Relaxed structures from a DFT study of interstitial H near the interface of nitrided SiO2 on 4H-SiC(11-20)

They can include metastable forms and reference structures, such as a clean host or a free molecule. Learned potentials proposed many of the starting structures, and made any amorphous part.

A periodic cell (C136H9N24O120Si214, net moment 1 μB), relaxed in HSE06:
503
Lattice="10.6618 10.0772 0 -10.6618 10.0772 0 0.2082 1.0451 27.3764" pbc="T T T"
Si -8.03 10.246 0.619
Si 2.632 10.246 0.619
C -7.94 12.207 0.585
C 2.722 12.207 0.584
Si 0.948 2.881 0.659
Si -0.711 5.387 0.697
Si -4.464 7.815 0.732
Si 6.198 7.815 0.732
C -4.36 9.689 0.721
C 6.301 9.689 0.722
Si -2.65 10.481 0.744
Si 8.012 10.481 0.745
Si 0.949 12.959 0.659
Si -0.71 15.464 0.697
Si 4.59 5.282 0.802
Si 0.938 7.842 0.79
Si -4.401 12.929 0.805
Si 6.261 12.929 0.805
Si 4.59 15.36 0.802
Si 0.938 17.919 0.79
N -4.452 4.602 0.92
N 0.873 4.642 0.872
N -6.033 7.033 0.93
N 4.629 7.033 0.93
N -0.646 7.134 0.92
N -9.656 9.603 0.873
N 1.006 9.603 0.873
N -2.817 12.227 0.933
N 7.845 12.227 0.934
N -4.452 14.679 0.92
N 0.873 14.719 0.873
N -0.646 17.212 0.92
C 0.038 2.126 2.149
C -1.729 4.667 2.137
C -7.043 9.656 2.143
C 3.618 9.656 2.143
C 0.038 12.204 2.149
C -1.729 14.744 2.137
Si 0.074 0.237 2.188
Si -1.753 2.776 2.192
C 3.58 4.639 2.237
Si -3.498 5.282 2.215
Si 1.817 5.271 2.219
C -3.454 7.169 2.167
C 1.878 7.151 2.235
C 7.208 7.169 2.167
Si -7.013 7.75 2.224
Si 3.648 7.75 2.224
Si -1.679 7.797 2.196
C -1.7 9.699 2.169
C 8.962 9.699 2.17
Si -5.287 10.339 2.217
Si 0.074 10.314 2.188
Si 5.374 10.339 2.217
Si -7.083 12.819 2.218
Si 3.579 12.819 2.218
Si -1.753 12.853 2.192
C 3.58 14.716 2.237
Si 1.817 15.348 2.219
Si -3.498 15.359 2.215
C 1.878 17.228 2.235
Si -1.679 17.874 2.196
C -5.32 12.221 2.264
C 5.342 12.221 2.264
Si 0.915 2.75 3.733
Si -0.841 5.282 3.735
Si -4.362 7.796 3.743
Si 6.3 7.796 3.743
C -4.375 9.689 3.74
C 6.286 9.689 3.74
Si -7.944 10.294 3.721
Si -2.594 10.324 3.744
Si 2.718 10.294 3.721
Si 8.068 10.324 3.744
C -7.972 12.192 3.739
C 2.69 12.192 3.739
Si 0.916 12.827 3.734
Si -0.841 15.359 3.735
C 0.933 4.643 3.76
C -4.378 4.659 3.771
Si 4.494 5.273 3.774
C -6.142 7.173 3.779
C -0.829 7.182 3.761
C 4.52 7.173 3.779
Si 0.958 7.792 3.764
C -9.724 9.685 3.752
C 0.938 9.685 3.752
C -2.601 12.226 3.763
C 8.061 12.226 3.763
Si -4.392 12.843 3.775
Si 6.27 12.843 3.775
C -4.378 14.736 3.771
C 0.933 14.72 3.76
Si 4.494 15.35 3.774
C -0.829 17.259 3.761
Si 0.958 17.869 3.764
Si 0.058 0.238 5.29
C 0.047 2.132 5.283
Si -1.725 2.76 5.297
C -1.724 4.65 5.279
C 3.603 4.639 5.298
Si -3.497 5.282 5.298
Si 1.827 5.272 5.292
C -3.484 7.176 5.283
C 1.844 7.169 5.294
C 7.178 7.176 5.283
Si -7.041 7.795 5.298
Si -1.711 7.799 5.292
Si 3.621 7.795 5.298
C -7.048 9.684 5.271
C -1.717 9.688 5.284
C 3.614 9.684 5.271
C 8.944 9.688 5.284
Si -5.269 10.315 5.279
Si 0.058 10.316 5.29
Si 5.392 10.315 5.279
C -5.284 12.21 5.296
C 0.047 12.209 5.283
C 5.378 12.21 5.296
Si -7.064 12.826 5.282
Si -1.725 12.838 5.297
Si 3.598 12.826 5.282
C -1.724 14.727 5.279
C 3.603 14.716 5.298
Si 1.827 15.349 5.292
Si -3.497 15.359 5.298
C 1.844 17.246 5.294
Si -1.712 17.876 5.292
Si 0.939 2.756 6.82
C -4.388 4.649 6.829
C 0.941 4.644 6.826
Si -0.831 5.279 6.819
Si 4.497 5.276 6.828
C -6.156 7.172 6.832
C -0.823 7.173 6.823
C 4.506 7.172 6.831
Si -4.381 7.798 6.815
Si 0.951 7.796 6.823
Si 6.281 7.798 6.815
C -9.715 9.684 6.83
C -4.385 9.686 6.815
C 0.947 9.684 6.83
C 6.277 9.686 6.815
Si -7.941 10.316 6.817
Si -2.609 10.319 6.821
Si 2.721 10.316 6.817
Si 8.053 10.319 6.821
C -7.948 12.208 6.824
C -2.616 12.213 6.831
C 2.714 12.209 6.824
C 8.045 12.213 6.831
Si -4.393 12.837 6.826
Si 0.939 12.833 6.82
Si 6.269 12.837 6.826
C -4.388 14.726 6.829
C 0.941 14.721 6.826
Si -0.831 15.357 6.819
Si 4.497 15.353 6.828
C -0.823 17.25 6.823
Si 0.951 17.873 6.823
C -3.488 7.173 8.344
C 7.174 7.174 8.344
Si -5.275 10.319 8.347
Si 5.386 10.319 8.347
C 0.05 2.131 8.356
Si -1.726 2.757 8.366
C -1.723 4.645 8.355
C 3.606 4.646 8.36
Si -3.496 5.281 8.358
Si 1.831 5.277 8.357
C 1.843 7.171 8.351
Si -7.046 7.798 8.363
Si -1.713 7.796 8.353
Si 3.616 7.798 8.363
C -7.052 9.687 8.357
C -1.717 9.685 8.356
C 3.61 9.687 8.357
C 8.945 9.685 8.356
Si 0.058 10.316 8.37
C -5.284 12.213 8.353
C 0.05 12.208 8.356
C 5.378 12.213 8.353
Si -7.059 12.835 8.363
Si -1.726 12.834 8.366
Si 3.603 12.835 8.363
C -1.723 14.723 8.355
C 3.606 14.724 8.36
Si -3.496 15.358 8.358
Si 1.831 15.354 8.357
C 1.843 17.248 8.351
Si -1.713 17.874 8.353
Si 0.058 20.393 8.37
Si 0.932 2.752 9.896
C 0.939 4.641 9.889
C -4.388 4.65 9.891
Si -0.837 5.274 9.892
Si 4.5 5.28 9.889
C -6.148 7.176 9.897
C -0.819 7.169 9.881
C 4.514 7.176 9.897
Si -4.373 7.8 9.876
Si 0.958 7.793 9.883
Si 6.289 7.8 9.876
C -9.714 9.683 9.917
C -4.382 9.687 9.874
C 0.948 9.683 9.917
C 6.28 9.687 9.873
Si -7.939 10.315 9.902
Si -2.606 10.318 9.892
Si 2.723 10.315 9.902
Si 8.056 10.318 9.892
C -7.951 12.21 9.906
C -2.62 12.211 9.903
C 2.711 12.21 9.907
C 8.042 12.211 9.903
Si -4.396 12.839 9.883
Si 0.932 12.829 9.896
Si 6.266 12.839 9.883
C -4.388 14.727 9.891
C 0.939 14.718 9.889
Si -0.837 15.351 9.892
Si 4.5 15.357 9.889
C -0.819 17.246 9.88
Si 0.958 17.87 9.883
C 0.041 2.127 11.428
C -1.738 4.639 11.434
C 3.62 4.655 11.422
Si -3.51 5.285 11.426
Si 1.835 5.266 11.416
C -3.48 7.181 11.401
C 1.854 7.173 11.401
C 7.182 7.181 11.401
Si -7.028 7.797 11.438
Si -1.694 7.798 11.412
Si 3.634 7.798 11.438
C -7.048 9.694 11.444
C -1.719 9.69 11.43
C 3.614 9.695 11.444
C 8.943 9.69 11.43
Si -5.262 10.323 11.403
Si 5.4 10.323 11.403
C -5.281 12.223 11.411
C 0.041 12.204 11.428
C 5.381 12.224 11.411
Si -7.069 12.841 11.446
Si 3.592 12.841 11.446
C -1.738 14.716 11.434
C 3.619 14.732 11.423
Si 1.835 15.343 11.417
Si -3.509 15.362 11.426
C 1.854 17.25 11.401
Si -1.694 17.875 11.412
Si -1.742 2.745 11.451
Si 0.057 10.307 11.467
Si -1.742 12.822 11.451
Si 0.057 20.384 11.467
Si -0.816 5.283 12.941
C -0.767 7.169 12.937
C -4.364 9.691 12.939
C 6.298 9.692 12.939
Si -0.816 15.36 12.941
C -0.767 17.246 12.937
Si 0.889 2.718 12.993
C 0.93 4.622 12.958
Si 4.482 5.288 12.98
C -6.103 7.171 13
C 4.559 7.171 12.999
Si -4.338 7.796 12.956
Si 1 7.788 12.953
Si 6.324 7.796 12.956
Si -7.954 10.336 12.988
Si -2.587 10.298 12.996
Si 2.708 10.337 12.988
Si 8.075 10.298 12.996
C -7.997 12.22 13.023
C -2.643 12.203 13.025
C 2.665 12.22 13.024
C 8.019 12.203 13.025
Si -4.412 12.847 12.963
Si 0.889 12.796 12.993
Si 6.25 12.847 12.963
C -4.395 14.737 13.001
C 0.93 14.7 12.958
C 6.266 14.737 13.001
Si 4.482 15.365 12.98
Si 1 17.865 12.953
C 0.953 9.677 13.066
C 0.953 19.754 13.066
N -3.33 7.137 14.249
N 2.02 7.104 14.212
N -5.441 12.217 14.234
N 5.221 12.217 14.234
N -3.33 17.214 14.248
N 2.019 17.181 14.213
N -0.089 2.002 14.302
N 3.49 4.624 14.289
N -1.647 9.577 14.328
N 9.015 9.577 14.328
N -0.089 12.079 14.302
N 3.49 14.701 14.289
Si -3.416 5.382 14.444
Si 1.883 5.372 14.385
Si -1.721 7.815 14.41
Si -5.314 10.457 14.353
Si 5.348 10.457 14.353
Si -7.019 12.951 14.45
Si 1.883 15.449 14.386
Si -3.417 15.459 14.444
Si -1.72 17.893 14.41
Si -1.668 2.766 14.516
C -1.661 4.669 14.527
Si -7.072 7.822 14.459
Si 3.591 7.822 14.458
C -7.01 9.687 14.461
C 3.652 9.687 14.461
Si -1.668 12.844 14.516
Si 3.643 12.951 14.45
C -1.661 14.747 14.527
Si -0.063 10.33 14.551
Si -0.062 20.407 14.551
H -7.518 10.042 15.367
H 3.144 10.042 15.366
O -4.322 10.12 15.572
O 6.34 10.12 15.573
O 0.919 5.161 15.701
O -1.015 7.113 15.72
O 0.919 15.239 15.702
O -1.015 17.19 15.72
O -4.198 4.944 15.789
H -2.244 12.351 15.784
H 8.418 12.351 15.784
O -4.198 15.023 15.788
Si -0.679 5.507 15.894
O -6.494 7.327 15.893
O 4.169 7.326 15.891
Si -0.679 15.584 15.894
O -7.513 12.605 15.979
O 3.15 12.605 15.98
O 0.437 9.914 16.074
O 0.438 19.99 16.074
O 4.155 4.682 17.102
O 4.155 14.76 17.103
Si -4.283 10.017 17.154
Si 6.379 10.018 17.154
Si -4.928 15.133 17.205
Si 5.734 15.133 17.206
O -1.111 5.076 17.391
Si -6.038 7.597 17.414
Si 4.623 7.598 17.413
Si -7.325 13.401 17.395
Si 3.337 13.402 17.396
O -1.112 15.154 17.392
O -5.543 9.122 17.605
O 5.118 9.122 17.605
O -2.914 9.333 17.596
O 7.748 9.334 17.597
O -4.835 6.569 17.747
O 5.825 6.569 17.747
Si 0.527 9.979 17.709
Si 0.528 20.055 17.708
O -4.258 11.49 17.762
O 6.402 11.491 17.762
O 0.41 1.446 18.127
O 1.908 3.576 18.073
O 0.411 11.524 18.127
O 1.907 13.654 18.073
O -4.256 14.08 18.22
O 6.405 14.081 18.222
O -8.724 9.419 18.268
O 1.938 9.422 18.269
O 3.415 7.336 18.448
O -6.439 12.587 18.487
O 4.222 12.59 18.49
O 3.418 17.411 18.452
O -0.601 9.168 18.553
O -0.601 19.245 18.553
Si -4.833 12.651 18.694
Si 5.828 12.651 18.695
Si 0.947 2.671 19.009
Si -0.789 5.032 18.971
Si -2.148 9.293 19.009
Si 8.513 9.293 19.009
Si 0.947 12.75 19.009
Si -0.789 15.109 18.971
O 0.436 6.039 19.319
Si -7.925 8.498 19.338
Si 2.736 8.499 19.337
O 0.436 16.116 19.319
O -0.347 3.543 19.415
O -0.348 13.621 19.415
O -2.768 8.033 19.802
O -2.768 18.11 19.803
O -2.044 5.503 19.887
O -2.409 10.598 19.942
O 8.253 10.598 19.942
O -2.044 15.581 19.887
O -6.727 9.299 20.062
O 3.936 9.297 20.062
O -4.357 12.422 20.203
O 6.305 12.422 20.204
O -8.867 12.265 20.293
O 1.795 12.266 20.292
O 1.785 7.895 20.501
O 1.786 17.972 20.501
H 4.283 5.151 20.694
Si 0.658 6.777 20.745
Si 0.658 16.855 20.745
Si -2.229 6.865 20.763
Si -2.229 16.943 20.764
Si -3.467 11.299 20.954
Si 7.195 11.3 20.954
O -0.762 7.393 21.231
O -0.762 17.471 21.231
O -4.532 10.17 21.444
O 6.13 10.17 21.444
Si -6.11 9.784 21.468
Si 4.552 9.784 21.468
O -6.936 11.116 21.822
O 3.727 11.116 21.821
Si -8.321 11.921 21.757
Si 2.343 11.922 21.756
O 1.028 5.706 21.906
O 1.028 15.783 21.906
O -3.197 6.622 22.024
O -3.196 16.7 22.025
O -2.622 12.059 22.112
O 8.04 12.058 22.113
O -6.351 8.601 22.541
O 4.312 8.601 22.541
O -9.49 11.061 22.486
O 1.173 11.062 22.485
O -7.999 13.24 22.644
O 2.664 13.242 22.642
O -0.987 4.121 22.666
O -0.987 14.199 22.665
Si -2.347 3.284 23.043
Si -2.346 13.361 23.043
O -3.664 14.308 22.951
O 6.998 14.308 22.95
Si 0.178 5.157 23.175
Si 0.179 15.234 23.175
Si -3.82 5.809 23.293
Si -3.819 15.887 23.294
O -5.354 6.325 23.555
O 5.309 6.325 23.558
Si -5.723 7.898 23.846
Si 4.939 7.899 23.847
O -0.474 6.368 23.994
O -0.474 16.445 23.994
O -4.271 8.54 24.076
O 6.392 8.541 24.076
Si -9.644 10.854 24.081
Si 1.019 10.855 24.08
Si 2.321 3.395 24.207
O 1.208 4.544 24.246
Si 2.323 13.473 24.205
O 1.208 14.621 24.246
O -8.764 9.597 24.542
O 1.897 9.598 24.541
O -0.529 10.736 24.452
O 10.132 10.736 24.453
O -2.096 12.86 24.568
O 8.566 12.861 24.569
O -2.966 5.997 24.665
O -2.965 16.074 24.666
O -9.013 12.143 24.828
O 1.651 12.143 24.827
O -3.102 10.522 25.035
O 7.56 10.522 25.035
Si -1.561 6.665 25.128
O -6.664 8.237 25.133
O 3.999 8.239 25.133
O -1.777 8.262 25.066
O -7.064 13.827 25.113
O 3.599 13.827 25.112
Si -1.56 16.743 25.128
O -1.777 18.34 25.066
Si -3.232 8.935 25.217
Si 7.431 8.936 25.217
Si -1.775 11.416 25.205
Si 8.887 11.417 25.206
Si -7.819 9.181 25.781
Si 2.843 9.181 25.781
O -1.125 6.132 26.593
O -3.755 8.405 26.642
O 6.907 8.405 26.642
O -7.276 10.493 26.631
O 3.385 10.494 26.631
Si -6.619 14.071 26.643
Si 4.043 14.071 26.642
O -1.124 16.21 26.594
H 0.418 3.618 26.799
O 1.888 8.376 26.809
O -1.503 11.412 26.791
O 9.158 11.412 26.792
H 0.418 13.696 26.799
O 1.888 18.453 26.81
O 4.114 5.619 26.871
O -5.07 13.551 26.854
O 5.592 13.551 26.854
O 4.114 15.696 26.871
H -4.691 11.079 27.207
H 5.971 11.079 27.207
